Tetragonal Cs4RbCa2As3 from first principles

This crystal was built from Rb5Ca2As3 (I4/mmm; itself a randomly generated crystal) by replacing 80% of the Rb by Cs in an ordered pattern.

We optimised the atoms and lattice with plane-wave PBE in our DFT code, keeping the symmetry. We then ran RPBE (VASP) on the result. For comparison we relaxed it with the machine-learned potential PET-MAD-S 1.6+D3(BJ).

Computing times, on virtual CPUs of a shared Intel Xeon (Granite Rapids) server
Method | k-points | One run
PBE (our DFT code) | 5×5×5 | 37 s on 1 CPU
RPBE (VASP) | 5×5×5 | not given
PET-MAD-S 1.6+D3(BJ) | n/a | under 1 s on 1 CPU
One run is the wall time to compute the 10-atom cell from scratch, at fixed geometry with those k-points, plus any analysis of its bands, orbitals and charges, which differs between methods.

Tetragonal, I4/mmm (No. 139), with a = 5.489 Å, c = 26.475 Å
Ca 4d (0, 1/2, 1/4)
As 2a (0, 0, 0), 4e (0, 0, 0.3013)
Rb 2b (0, 0, 1/2)
Cs 8g (0, 1/2, 0.1024)

Property | PBE | PET-MAD-S 1.6+D3(BJ) | RPBE
Band gap (eV) | 0.25 | n/a | 0.41
Formation energy (eV/atom) | −0.530 | −0.732 | n/a
Volume per atom (Å³) | 39.88 | 37.87 | n/a
Bulk modulus (GPa) | 17 | 21 | n/a
Harmonic-mean electron mass (m_e) | n/a | n/a | 0.210
Harmonic-mean hole mass (m_e) | n/a | n/a | 0.76
Shear modulus (GPa) | 10 | 13 | n/a
Debye temperature from elasticity (K) | 156 | 177 | n/a

The PBE gap is so narrow that the bands may be crossed or inverted.

At 0 K, PBE finds no imaginary vibration at the zone centre, though PET-MAD-S 1.6+D3(BJ) finds a vibration that is very soft or unstable. Its PBE energy of mixing from Rb5Ca2As3 and Cs5Ca2As3 in the I4/mmm structure is +4 meV/atom.